Relaxed structures from a DFT study of atomic N adsorbed on Ru(0001), with a quarter layer of O in hcp hollows (2×2)

They can include metastable forms and reference structures, such as a clean host or a free molecule. Learned potentials proposed many of the starting structures, and made any amorphous part.

A slab (NO4Ru64), relaxed in r2SCAN+rVV10 with the first 32 atoms held:
69
Lattice="10.788 0 0 -5.394 9.3427 0 0 0 24" pbc="T T F"
Ru 0 1.557 5
Ru 2.697 1.557 5
Ru 5.394 1.557 5
Ru 8.091 1.557 5
Ru -1.349 3.893 5
Ru 1.349 3.893 5
Ru 4.045 3.893 5
Ru 6.743 3.893 5
Ru -2.697 6.229 5
Ru 0 6.229 5
Ru 2.697 6.229 5
Ru 5.394 6.229 5
Ru -4.045 8.564 5
Ru -1.349 8.564 5
Ru 1.349 8.564 5
Ru 4.045 8.564 5
Ru 1.349 0.779 7.126
Ru 4.045 0.779 7.126
Ru 6.743 0.779 7.126
Ru 9.44 0.779 7.126
Ru 0 3.114 7.126
Ru 2.697 3.114 7.126
Ru 5.394 3.114 7.126
Ru 8.091 3.114 7.126
Ru -1.349 5.45 7.126
Ru 1.349 5.45 7.126
Ru 4.045 5.45 7.126
Ru 6.743 5.45 7.126
Ru -2.697 7.786 7.126
Ru 0 7.786 7.126
Ru 2.697 7.786 7.126
Ru 5.394 7.786 7.126
Ru 0.005 1.555 9.217
Ru 5.386 1.556 9.23
Ru -2.7 6.237 9.23
Ru 2.697 6.229 9.217
Ru -1.375 8.579 9.233
Ru 2.707 1.525 9.272
Ru 8.108 1.536 9.266
Ru -1.321 3.889 9.266
Ru 1.324 3.908 9.268
Ru 4.07 3.908 9.264
Ru 6.717 3.907 9.262
Ru 0.004 6.205 9.275
Ru 5.393 6.2 9.264
Ru -4.013 8.572 9.272
Ru 1.371 8.572 9.275
Ru 4.02 8.578 9.268
Ru 1.395 0.752 11.344
Ru 2.706 3.102 11.268
Ru 8.092 3.114 11.261
Ru 5.41 7.785 11.268
Ru 9.371 0.725 11.362
Ru 4.006 0.81 11.419
Ru 6.852 0.758 11.36
Ru 0.013 3.2 11.362
Ru 5.397 3.207 11.354
Ru -1.276 5.366 11.359
Ru 1.274 5.409 11.369
Ru 4.126 5.404 11.359
Ru 6.664 5.401 11.354
Ru -2.744 7.805 11.419
Ru 0.033 7.767 11.353
Ru 2.696 7.871 11.369
O 0 1.558 12.497
O 5.505 1.636 12.529
O -2.709 6.093 12.529
O 2.708 6.223 12.495
N -1.274 8.522 12.459

A slab (NO4Ru64), relaxed in rev-vdW-DF2 with the first 32 atoms held:
69
Lattice="10.8452 0 0 -5.4226 9.3922 0 0 0 24.1272" pbc="T T F"
Ru 0 1.565 5.027
Ru 2.711 1.565 5.027
Ru 5.423 1.565 5.027
Ru 8.134 1.565 5.027
Ru -1.356 3.914 5.027
Ru 1.356 3.914 5.027
Ru 4.066 3.914 5.027
Ru 6.779 3.914 5.027
Ru -2.711 6.262 5.027
Ru 0 6.262 5.027
Ru 2.711 6.262 5.027
Ru 5.423 6.262 5.027
Ru -4.066 8.609 5.027
Ru -1.356 8.609 5.027
Ru 1.356 8.609 5.027
Ru 4.066 8.609 5.027
Ru 1.356 0.783 7.164
Ru 4.066 0.783 7.164
Ru 6.779 0.783 7.164
Ru 9.49 0.783 7.164
Ru 0 3.131 7.164
Ru 2.711 3.131 7.164
Ru 5.423 3.131 7.164
Ru 8.134 3.131 7.164
Ru -1.356 5.479 7.164
Ru 1.356 5.479 7.164
Ru 4.066 5.479 7.164
Ru 6.779 5.479 7.164
Ru -2.711 7.827 7.164
Ru 0 7.827 7.164
Ru 2.711 7.827 7.164
Ru 5.423 7.827 7.164
Ru 2.72 1.536 9.319
Ru 8.15 1.545 9.314
Ru 0.006 1.562 9.267
Ru 5.416 1.564 9.279
Ru -1.33 3.91 9.313
Ru 1.333 3.928 9.316
Ru 4.089 3.928 9.311
Ru 6.755 3.927 9.309
Ru 0.003 6.24 9.322
Ru 5.421 6.236 9.311
Ru -2.713 6.269 9.28
Ru 2.711 6.262 9.267
Ru -4.036 8.617 9.319
Ru -1.378 8.623 9.281
Ru 1.376 8.617 9.322
Ru 4.044 8.622 9.316
Ru 2.721 3.118 11.33
Ru 8.135 3.131 11.323
Ru 5.439 7.825 11.33
Ru 9.424 0.731 11.422
Ru 1.401 0.757 11.404
Ru 6.886 0.763 11.419
Ru 0.012 3.214 11.422
Ru 5.426 3.221 11.414
Ru -1.285 5.395 11.419
Ru 1.282 5.439 11.428
Ru 4.146 5.433 11.419
Ru 6.701 5.431 11.414
Ru 0.033 7.808 11.414
Ru 2.71 7.911 11.428
Ru 4.027 0.816 11.478
Ru -2.76 7.845 11.478
N -1.284 8.569 12.519
O -0.002 1.567 12.566
O 5.536 1.644 12.596
O -2.723 6.125 12.596
O 2.72 6.257 12.56

A slab (NO4Ru64), relaxed in vdW-DF2 with the first 32 atoms held:
69
Lattice="11.1785 0 0 -5.5893 9.6809 0 0 0 24.8688" pbc="T T F"
Ru 0 1.613 5.181
Ru 2.795 1.613 5.181
Ru 5.589 1.613 5.181
Ru 8.384 1.613 5.181
Ru -1.398 4.034 5.181
Ru 1.398 4.034 5.181
Ru 4.191 4.034 5.181
Ru 6.987 4.034 5.181
Ru -2.795 6.455 5.181
Ru 0 6.455 5.181
Ru 2.795 6.455 5.181
Ru 5.589 6.455 5.181
Ru -4.191 8.874 5.181
Ru -1.398 8.874 5.181
Ru 1.398 8.874 5.181
Ru 4.191 8.874 5.181
Ru 1.398 0.807 7.384
Ru 4.191 0.807 7.384
Ru 6.987 0.807 7.384
Ru 9.782 0.807 7.384
Ru 0 3.227 7.384
Ru 2.795 3.227 7.384
Ru 5.589 3.227 7.384
Ru 8.384 3.227 7.384
Ru -1.398 5.647 7.384
Ru 1.398 5.647 7.384
Ru 4.191 5.647 7.384
Ru 6.987 5.647 7.384
Ru -2.795 8.068 7.384
Ru 0 8.068 7.384
Ru 2.795 8.068 7.384
Ru 5.589 8.068 7.384
Ru 0.009 1.609 9.542
Ru 2.793 6.455 9.544
Ru 2.808 1.576 9.607
Ru 5.579 1.611 9.559
Ru 8.402 1.588 9.599
Ru -1.366 4.031 9.599
Ru 6.959 4.05 9.594
Ru 1.371 4.052 9.604
Ru 4.219 4.051 9.601
Ru 0.005 6.428 9.613
Ru 5.588 6.422 9.6
Ru -2.798 6.464 9.559
Ru -4.153 8.882 9.607
Ru -1.423 8.889 9.557
Ru 1.422 8.883 9.613
Ru 4.163 8.888 9.604
Ru 2.806 3.21 11.67
Ru 8.387 3.226 11.658
Ru 5.61 8.067 11.67
Ru 9.704 0.744 11.774
Ru 1.458 0.772 11.756
Ru 4.139 0.842 11.84
Ru 7.116 0.783 11.774
Ru 0.016 3.325 11.774
Ru 5.595 3.337 11.767
Ru -1.311 5.547 11.774
Ru 1.31 5.599 11.786
Ru 4.285 5.594 11.774
Ru 6.894 5.588 11.767
Ru 0.039 8.045 11.766
Ru -2.851 8.096 11.84
Ru 2.793 8.168 11.786
O 0.001 1.613 12.904
O 5.715 1.701 12.937
O -2.808 6.302 12.937
O 2.805 6.448 12.904
N -1.311 8.825 12.862

A slab (NO4Ru64), relaxed in RPBE with the first 32 atoms held:
69
Lattice="10.939 0 0 -5.4695 9.4735 0 0 0 24.336" pbc="T T F"
Ru 0 1.579 5.07
Ru 2.735 1.579 5.07
Ru 5.47 1.579 5.07
Ru 8.204 1.579 5.07
Ru -1.368 3.947 5.07
Ru 1.368 3.947 5.07
Ru 4.102 3.947 5.07
Ru 6.837 3.947 5.07
Ru -2.735 6.316 5.07
Ru 0 6.316 5.07
Ru 2.735 6.316 5.07
Ru 5.469 6.316 5.07
Ru -4.102 8.684 5.07
Ru -1.368 8.684 5.07
Ru 1.368 8.684 5.07
Ru 4.102 8.684 5.07
Ru 1.368 0.79 7.226
Ru 4.102 0.79 7.226
Ru 6.837 0.79 7.226
Ru 9.572 0.79 7.226
Ru 0 3.158 7.226
Ru 2.735 3.158 7.226
Ru 5.469 3.158 7.226
Ru 8.204 3.158 7.226
Ru -1.368 5.526 7.226
Ru 1.368 5.526 7.226
Ru 4.102 5.526 7.226
Ru 6.837 5.526 7.226
Ru -2.735 7.895 7.226
Ru 0 7.895 7.226
Ru 2.735 7.895 7.226
Ru 5.47 7.895 7.226
Ru 0.006 1.576 9.343
Ru 2.734 6.316 9.343
Ru 2.744 1.546 9.403
Ru 5.462 1.578 9.356
Ru 8.221 1.557 9.396
Ru -1.339 3.944 9.396
Ru 1.343 3.963 9.399
Ru 4.126 3.964 9.394
Ru 6.811 3.962 9.392
Ru -2.737 6.323 9.356
Ru 0.003 6.292 9.406
Ru 5.468 6.287 9.394
Ru -4.069 8.693 9.402
Ru -1.393 8.699 9.36
Ru 1.389 8.693 9.406
Ru 4.076 8.698 9.399
Ru 2.745 3.144 11.423
Ru 8.205 3.158 11.414
Ru 5.487 7.893 11.422
Ru 9.504 0.736 11.52
Ru 1.409 0.766 11.501
Ru 6.948 0.772 11.518
Ru 0.012 3.244 11.52
Ru 5.472 3.251 11.512
Ru -1.296 5.439 11.518
Ru 1.291 5.487 11.526
Ru 4.182 5.48 11.517
Ru 6.758 5.478 11.512
Ru 0.027 7.879 11.51
Ru 2.731 7.981 11.526
Ru 4.063 0.819 11.578
Ru -2.779 7.915 11.578
N -1.296 8.644 12.622
O -0.003 1.581 12.675
O 5.587 1.665 12.706
O -2.751 6.172 12.706
O 2.744 6.311 12.668
